Relaxed structures: Ca on InAlAs2(001)

The contact is strained to fit the semiconductor's face, in one or more orientations, and the learned potential PET-MAD chose the terminations. DFT then relaxed each cell, with the semiconductor's middle held.

A periodic cell with two interfaces (Al16As39Ca25In16), relaxed in r2SCAN:
96
Lattice="8.3112 0 0 0 8.3112 0 2.6915 -0.473 38.1642" pbc="T T T"
As 2.078 0 0
As 6.233 0 0
As 2.078 4.156 0
As 6.233 4.156 0
In 2.078 2.078 1.603
In 6.233 2.078 1.603
In 2.078 6.233 1.603
In 6.233 6.233 1.603
As 4.156 2.078 3.206
As 8.311 2.078 3.206
As 4.156 6.233 3.206
As 8.311 6.233 3.206
Al 4.156 0 4.554
Al 8.311 0 4.554
Al 4.156 4.156 4.554
Al 8.311 4.156 4.554
As 2.073 -0.035 5.897
As 6.239 -0.045 5.925
As 2.071 4.192 5.866
As 6.243 4.203 5.949
In 2.088 2.099 7.394
In 6.22 2.068 7.466
In 2.044 6.21 7.53
In 6.26 6.252 7.648
As 4.09 2.006 9.072
As 8.379 2.071 9.088
As 4.094 6.219 9.139
As 8.384 6.33 9.261
Al 0.931 0.096 10.522
Al 4.055 4.129 10.452
Al 8.401 4.161 10.487
Al 3.599 -0.112 10.598
Ca 6.22 1.558 10.962
As 6.189 4.303 11.79
As 2.094 3.789 11.992
As 8.16 0.347 12.743
Ca 5.727 7.096 13.023
Ca 2.676 1.048 13.361
Ca 1.193 6.199 13.366
Ca 7.819 3.035 13.917
Ca 4.269 4.098 14.157
As 5.152 1.422 15.137
As 6.985 5.618 15.285
Ca 7.751 0.105 16.059
Ca 4.443 7.006 16.46
Ca 9.431 5.272 16.914
Ca 2.73 1.931 17.125
Ca 6.222 3.419 17.144
Ca 3.645 4.755 19.666
Ca 6.926 6.028 19.849
Ca 5.388 0.787 19.931
Ca 1.851 7.768 19.863
As 2.91 2.094 20.189
Ca 8.492 2.806 20.265
As 4.457 6.756 21.754
Ca 5.492 3.976 22.907
Ca 3.151 1.225 23
Ca 9.817 5.645 22.965
Ca 7.196 7.867 23.083
As 2.904 3.865 24.697
As 5.672 1.327 24.775
Ca 8.462 2.581 24.798
Ca 4.269 6.694 24.814
As 9.795 -0.255 24.873
As 7.137 5.376 24.893
In 5.439 3.812 26.424
Ca 3.285 1.465 26.638
Ca 7.033 -0.328 26.738
Ca 9.577 5.399 26.74
In 4.701 6.234 28.046
In 8.769 2.448 28.226
In 9.305 7.82 28.766
As 6.532 1.576 29.417
As 7.019 5.81 29.386
As 2.862 1.599 29.57
As 2.648 5.751 29.614
Al 6.761 3.682 30.775
Al 6.886 7.856 30.847
Al 2.624 3.634 30.979
Al 2.831 7.851 31.044
As 4.746 3.698 32.267
As 8.819 3.679 32.251
As 4.893 7.832 32.319
As 8.968 7.846 32.274
In 4.769 1.605 33.866
In 8.925 1.605 33.866
In 4.769 5.76 33.866
In 8.925 5.76 33.866
As 2.691 1.605 35.469
As 6.847 1.605 35.469
As 2.691 5.76 35.469
As 6.847 5.76 35.469
Al 2.691 3.683 36.817
Al 6.847 3.683 36.817
Al 2.691 7.838 36.817
Al 6.847 7.838 36.817

A periodic cell with two interfaces (Al20As48Ca29In20), relaxed in r2SCAN:
117
Lattice="4.1556 8.3112 0 -8.3112 4.1556 0 5.7984 0.0773 37.2634" pbc="T T T"
As -6.233 4.156 0
As -2.078 4.156 0
As 2.078 4.156 0
As -2.078 8.311 0
As 2.078 8.311 0
In -2.078 2.078 1.603
In -6.233 6.233 1.603
In -2.078 6.233 1.603
In 2.078 6.233 1.603
In -2.078 10.389 1.603
As 0 2.078 3.206
As -4.156 6.233 3.206
As 0 6.233 3.206
As -4.156 10.389 3.206
As 0 10.389 3.206
Al -4.156 4.156 4.554
Al 0 4.156 4.554
Al -4.156 8.311 4.554
Al 0 8.311 4.554
Al 4.156 8.311 4.554
As -6.245 4.119 5.931
As -2.093 4.115 5.93
As 2.091 4.15 5.904
As -2.09 8.357 5.902
As 2.098 8.361 5.899
In -2.099 6.254 7.424
In 2.211 6.267 7.439
In 1.941 2.062 7.482
In -2.068 2.061 7.599
In -2.044 10.379 7.593
As 0.071 6.256 8.898
As -4.209 6.163 9.058
As 0.002 2.13 9.273
As 4.137 6.388 9.26
As 0 10.314 9.266
Al -4.29 8.299 10.257
Al -0.053 4.394 10.429
Al -0.148 8.094 10.435
Al -2.668 5.313 10.885
Ca 2.068 1.634 11.342
Ca -2.042 2.222 11.321
Ca -1.955 10.669 11.454
Al 3.229 6.621 11.736
As -2.323 7.801 11.663
As 2.072 4.403 11.88
As 1.257 7.964 12.473
As -3.961 4.161 12.646
Ca -1.283 6.024 13.611
Ca -3.742 8.854 14.212
Ca 3.647 8.206 14.329
Ca 0.278 9.995 14.291
Ca 0.935 3.484 14.58
Ca -5.083 4.972 15.12
As -2.258 7.049 16.167
As 3.642 6.347 16.621
As 1.312 9.807 16.906
Ca 0.765 6.886 17.009
Ca -1.761 9.995 17.13
Ca -2.177 4.313 17.421
Ca 3.442 3.511 17.467
Ca 4.124 9.303 17.552
Ca 3.687 6.403 19.7
Ca 0.679 3.991 19.887
Ca 1.129 9.624 20.034
As -1.805 10.089 19.969
Ca -2.018 7.255 20.059
Ca 2.787 0.472 20.163
Ca -2.271 4.272 22.061
Ca 3.45 3.338 22.528
As 0.623 4.028 22.663
Ca 0.821 6.899 22.934
Ca -1.582 10.147 22.924
As -2.087 7.075 22.999
Ca 4.156 9.495 22.958
As 2.886 0.553 23.118
As 1.327 9.836 23.115
As 3.739 6.416 24.647
Ca -3.209 4.382 25.081
Ca 1.651 4.209 25.319
Ca 5.929 3.962 25.691
Ca 1.794 8.409 25.992
Ca 5.692 8.362 26.026
In -0.492 2.62 26.904
In -0.451 5.863 26.922
In -0.455 10.486 26.927
In 3.664 2.361 27.132
In 3.705 5.485 27.35
As 1.631 10.446 28.604
As 1.534 2.172 28.695
As -2.463 6.332 28.66
As 1.569 6.305 28.665
As 5.828 6.345 28.681
Al -2.536 4.228 29.966
Al 1.624 4.234 30.049
Al 5.848 4.242 30.025
Al 1.655 8.403 30
Al 5.767 8.418 30.041
As -0.47 4.232 31.37
As 3.739 4.231 31.363
As -0.403 8.394 31.377
As 3.702 8.386 31.382
As 7.868 8.388 31.357
In 3.721 2.155 32.965
In -0.435 6.311 32.965
In 3.721 6.311 32.965
In 7.876 6.311 32.965
In 3.721 10.466 32.965
As 1.643 2.155 34.568
As 5.798 2.155 34.568
As 1.643 6.311 34.568
As 5.798 6.311 34.568
As 1.643 10.466 34.568
Al -2.513 4.233 35.916
Al 1.643 4.233 35.916
Al 5.798 4.233 35.916
Al 1.643 8.389 35.916
Al 5.798 8.389 35.916

A periodic cell with two interfaces (Al16As39Ca22In19), relaxed in r2SCAN:
96
Lattice="8.3112 0 0 0 8.3112 0 5.3252 5.4353 38.8421" pbc="T T T"
As 2.078 0 0
As 6.233 0 0
As 2.078 4.156 0
As 6.233 4.156 0
In 2.078 2.078 1.603
In 6.233 2.078 1.603
In 2.078 6.233 1.603
In 6.233 6.233 1.603
As 4.156 2.078 3.206
As 8.311 2.078 3.206
As 4.156 6.233 3.206
As 8.311 6.233 3.206
Al 4.156 4.156 4.554
Al 8.311 4.156 4.554
Al 4.156 8.311 4.554
Al 8.311 8.311 4.554
As 2.08 4.166 5.922
As 6.234 4.164 5.909
As 2.078 8.295 5.915
As 6.234 8.287 5.885
In 2.092 2.07 7.503
In 6.236 2.054 7.457
In 6.224 6.24 7.52
In 2.08 6.236 7.554
As 4.192 2.033 9.079
As 8.296 2.036 9.063
As 8.288 6.248 9.141
As 4.171 6.254 9.149
Al 4.156 4.109 10.378
Al 8.305 4.106 10.363
Al 4.206 8.339 10.516
Al 8.27 8.339 10.492
As 2.074 4.098 11.778
As 6.209 4.127 12.007
As 2.098 8.324 12.029
As 6.242 8.31 12.126
Ca 4.065 6.142 12.798
Ca 8.416 6.141 12.771
Ca 8.351 2.134 12.897
Ca 4.032 2.164 13.027
Ca 2.298 8.084 15.133
Ca 6.236 8.302 15.253
Ca 6.108 4.354 15.525
In 10.123 4.956 15.495
In 8.492 10.543 16.091
In 3.273 2.49 16.692
As 6.496 6.796 17.756
Ca 3.849 5.58 18.075
Ca 9.099 8.166 18.175
Ca 8.397 4.587 18.322
Ca 5.7 9.655 18.602
Ca 10.823 10.809 20.379
Ca 6.399 6.678 20.698
As 8.549 8.886 20.867
As 4.74 9.095 21.384
Ca 6.9 11.236 21.735
Ca 10.782 7.259 21.833
As 9.441 9.922 23.009
Ca 6.849 8.429 23.605
Ca 3.775 11.002 23.59
Ca 8.633 4.592 24.402
As 6.364 11.068 24.791
As 7.413 7.059 26.142
Ca 8.893 9.653 26.065
Ca 5.208 5.109 26.228
As 10.921 11.797 26.204
Ca 4.919 9.798 26.97
Ca 9.119 5.501 27.876
In 11.718 7.241 28.423
In 7.344 11.356 28.521
In 7.388 8.311 28.744
In 11.663 4.177 28.891
As 9.553 7.516 30.152
As 9.459 11.721 30.236
As 5.35 7.504 30.251
As 5.363 11.573 30.304
Al 9.501 9.6 31.534
Al 5.375 5.411 31.573
Al 9.455 5.464 31.607
Al 5.276 9.519 31.652
As 11.577 5.441 32.923
As 7.417 9.59 32.93
As 7.405 5.439 32.976
As 11.519 9.583 32.975
In 7.403 7.513 34.544
In 11.559 7.513 34.544
In 7.403 11.669 34.544
In 11.559 11.669 34.544
As 5.325 7.513 36.147
As 9.481 7.513 36.147
As 5.325 11.669 36.147
As 9.481 11.669 36.147
Al 5.325 5.435 37.494
Al 9.481 5.435 37.494
Al 5.325 9.591 37.494
Al 9.481 9.591 37.494

A periodic cell with two interfaces (Al16As39Ca20In18), relaxed in r2SCAN:
93
Lattice="4.1556 4.1556 0 -8.3112 8.3112 0 1.1367 -4.5828 36.2072" pbc="T T T"
As -2.078 4.156 0
As 2.078 4.156 0
As -6.233 8.311 0
As -2.078 8.311 0
In -2.078 2.078 1.603
In 2.078 2.078 1.603
In -6.233 6.233 1.603
In -2.078 6.233 1.603
As 0 2.078 3.206
As -4.156 6.233 3.206
As 0 6.233 3.206
As -4.156 10.389 3.206
Al 0 0 4.554
Al -4.156 4.156 4.554
Al 0 4.156 4.554
Al -4.156 8.311 4.554
As -2.083 4.152 5.891
As 2.08 4.155 5.909
As -6.232 8.321 5.907
As -2.081 8.31 5.917
In -2.108 2.086 7.497
In 2.072 2.08 7.514
In -6.229 6.247 7.502
In -2.071 6.213 7.498
As -0.028 2.174 9.084
As -4.149 6.149 9.107
As -0.015 6.187 9.12
As -4.147 10.441 9.116
Al -4.108 8.272 10.31
Al -0.112 0.147 10.403
Al -4.113 4.053 10.487
Al -0.056 4.17 10.554
As -6.236 8.341 11.74
As -2.151 4.152 12.014
As 2.083 4.167 12.025
As -2.063 8.277 12.02
Ca -4.135 10.401 12.459
Ca -4.184 6.262 12.758
Ca -0.201 2.184 13.283
Ca 0.01 6.135 13.32
In 2.191 -0.018 14.56
Ca 2.774 3.406 15.383
As -0.129 4.121 15.439
Ca -2.543 9.096 15.367
In -2.487 1.985 16.081
As -4.633 3.56 16.77
Ca -2.259 5.313 17.001
Ca -5.393 7.934 17.529
Ca 0.21 2.345 17.562
Ca -0.584 -0.899 19.39
Ca -3.229 2.002 19.385
Ca -5.933 4.475 19.371
As 0.774 -2.451 21.275
Ca 2.795 -0.276 21.386
As -1.718 0.663 21.452
Ca 0.193 2.844 21.541
As -4.553 3.255 21.559
Ca -2.572 5.438 21.743
Ca -0.446 -0.971 23.345
Ca -6.137 4.65 23.485
Ca -3.083 1.9 23.748
As -4.302 7.051 23.758
As -0.971 3.972 24.024
In 0.969 1.813 24.704
In -3.324 4.994 25.047
Ca 3.258 -0.433 26.444
In -0.912 -0.234 26.497
In -5.122 3.457 26.737
Ca -0.852 3.794 26.9
As 1.193 -2.565 27.275
As 1.245 1.677 27.432
As -2.94 1.698 27.495
As -2.991 5.788 27.607
Al 0.999 -0.513 28.776
Al 1.399 3.78 28.93
Al -2.982 8.008 28.933
Al -3.115 3.692 29.031
As 3.162 -0.422 30.211
As -0.874 3.727 30.245
As -0.845 -0.433 30.396
As -5.145 3.729 30.387
In -0.941 1.651 31.909
In 3.214 1.651 31.909
In -5.097 5.806 31.909
In -0.941 5.806 31.909
As 1.137 -2.505 33.512
As -3.019 1.651 33.512
As 1.137 1.651 33.512
As -3.019 5.806 33.512
Al 1.137 -0.427 34.859
Al -3.019 3.729 34.859
Al 1.137 3.728 34.859
Al -3.019 7.884 34.859
